Relaxed surfaces of Ta2O5 (Pbam)

Miller indices refer to the conventional cell with roughly a = 6.2 Å, b = 7.4 Å, c = 3.8 Å. A slab's termination, or an adsorbate's site, needn't be the most stable one. Unless it was free, the lattice is the bulk crystal's, which may come from another functional.

A (110) slab (30 O and 12 Ta atoms), relaxed in r2SCAN:
42
Lattice="3.7892 0 0 0 9.606 0 0 0 28.8327" pbc="T T F"
O 1.895 7.559 7.305
O 0 0.056 7.364
Ta 0 7.786 7.845
O 1.895 1.3 8.813
O 0 6.068 8.751
Ta 0 1.118 8.992
O 0 3.114 9.271
O 0 8.597 9.556
Ta 0 4.759 10.136
O 1.895 4.948 10.416
O 0 0.874 10.94
O 1.895 8.406 11.527
Ta 0 8.522 11.651
O 0 6.543 11.861
O 0 3.978 12.117
O 1.895 2.051 12.332
Ta 0 2.078 12.565
O 0 0.015 13.248
Ta 0 5.525 13.532
O 1.895 5.188 13.674
O 0 2.438 14.416
O 0 7.241 14.416
O 1.895 9.295 15.158
Ta 0 8.958 15.3
O 0 4.862 15.585
Ta 0 2.799 16.268
O 1.895 2.826 16.501
O 0 0.899 16.716
O 0 7.94 16.972
Ta 0 5.961 17.182
O 1.895 6.077 17.305
O 0 4.003 17.893
O 1.895 9.535 18.417
Ta 0 0.118 18.697
O 0 5.886 19.276
O 0 1.763 19.561
Ta 0 3.759 19.841
O 1.895 3.577 20.019
O 0 8.415 20.082
Ta 0 6.697 20.988
O 0 4.821 21.468
O 1.895 6.924 21.528

A (010) slab (20 O and 8 Ta atoms), relaxed in r2SCAN:
28
Lattice="3.7892 0 0 0 6.2102 0 0 0 28.1833" pbc="T T F"
O 1.895 4.846 7.292
O 0 0.722 7.549
Ta 0 5.061 7.846
O 0 3.281 8.659
Ta 0 1.542 9.324
O 1.895 1.337 9.593
O 0 5.607 9.66
O 1.895 4.294 11.052
O 0 2.325 11.245
Ta 0 4.392 11.394
O 0 6.088 12.313
Ta 0 1.601 13.125
O 0 3.704 13.26
O 1.895 1.774 13.406
O 1.895 4.879 14.778
O 0 0.599 14.923
Ta 0 4.706 15.058
O 0 2.983 15.87
Ta 0 1.287 16.789
O 0 5.43 16.938
O 1.895 1.189 17.131
O 0 2.502 18.524
O 1.895 4.442 18.59
Ta 0 4.647 18.859
O 0 0.176 19.525
Ta 0 1.956 20.337
O 0 3.828 20.635
O 1.895 1.741 20.891

A (120) slab (80 O and 32 Ta atoms), relaxed in r2SCAN with the first 46 atoms held:
112
Lattice="7.5783 0 0 0 14.4213 0 0 0 27.5236" pbc="T T F"
O 1.895 9.668 11.825
O 5.684 9.668 11.825
O 1.895 3.005 12.148
O 5.684 3.005 12.148
Ta 0 9.667 12.141
Ta 3.789 9.667 12.141
Ta 0 13.317 12.065
Ta 3.789 13.317 12.065
O 0 0.812 12.184
O 3.789 0.812 12.184
Ta 0 6.379 12.226
Ta 3.789 6.379 12.226
O 1.895 13.041 12.22
O 5.684 13.041 12.22
Ta 0 2.729 12.302
Ta 3.789 2.729 12.302
O 1.895 6.377 12.543
O 5.684 6.377 12.543
O 0 4.599 13.226
O 3.789 4.599 13.226
O 0 8.092 13.417
O 3.789 8.092 13.417
O 0 10.697 13.762
O 3.789 10.697 13.762
O 0 13.302 14.106
O 3.789 13.302 14.106
O 0 2.373 14.298
O 3.789 2.373 14.298
O 1.895 0.595 14.981
O 5.684 0.595 14.981
Ta 0 4.244 15.221
Ta 3.789 4.244 15.221
Ta 0 0.594 15.297
Ta 3.789 0.594 15.297
O 0 6.161 15.34
O 3.789 6.161 15.34
O 1.895 8.353 15.304
O 5.684 8.353 15.304
O 1.895 3.968 15.376
O 5.684 3.968 15.376
Ta 0 11.727 15.382
Ta 3.789 11.727 15.382
Ta 0 8.077 15.458
Ta 3.789 8.077 15.458
O 1.895 11.726 15.699
O 5.684 11.726 15.699
O 3.789 2.833 7.736
O 0 13.622 7.721
O 0 2.549 7.808
O 3.789 6.294 8.12
O 0 6.271 8.458
O 1.913 8.196 8.509
O 5.666 8.196 8.509
O 0 10.164 8.619
Ta 0 0.833 8.674
O 1.994 0.848 8.747
O 5.584 0.848 8.747
O 1.879 4.371 8.745
O 5.7 4.371 8.745
O 1.995 12.093 8.692
O 5.583 12.093 8.692
Ta 3.789 1.442 8.926
Ta 3.789 4.568 8.861
Ta 0 8.037 8.878
Ta 3.789 8.088 8.931
O 3.789 9.997 8.915
Ta 0 4.123 9.029
Ta 0 12.008 8.987
Ta 3.789 11.882 9.272
O 3.789 13.692 10.12
O 0 13.78 10.154
O 0 2.572 10.26
O 3.789 2.749 10.262
O 3.789 5.358 10.648
O 0 5.193 10.774
O 0 7.978 10.814
O 3.789 7.978 10.848
O 0 11.442 11.013
O 3.789 11.426 11.156
O 0 9.968 16.368
O 3.789 9.952 16.511
O 0 13.416 16.676
O 3.789 13.416 16.709
O 3.789 1.78 16.75
O 0 1.614 16.876
O 0 4.224 17.261
O 3.789 4.401 17.263
O 3.789 7.614 17.37
O 0 7.702 17.403
Ta 0 9.512 18.251
Ta 3.789 2.849 18.494
Ta 3.789 9.386 18.536
Ta 0 5.531 18.598
O 0 11.397 18.609
Ta 0 13.306 18.593
Ta 3.789 13.357 18.646
Ta 0 2.405 18.662
O 1.91 2.602 18.778
O 5.668 2.602 18.778
O 1.795 6.125 18.776
Ta 3.789 6.14 18.85
O 5.783 6.125 18.776
O 1.794 9.301 18.831
O 5.784 9.301 18.831
O 3.789 11.231 18.904
O 1.876 13.198 19.015
O 5.702 13.198 19.015
O 3.789 0.702 19.065
O 0 0.679 19.403
O 3.789 4.424 19.716
O 0 4.139 19.787
O 3.789 7.772 19.803
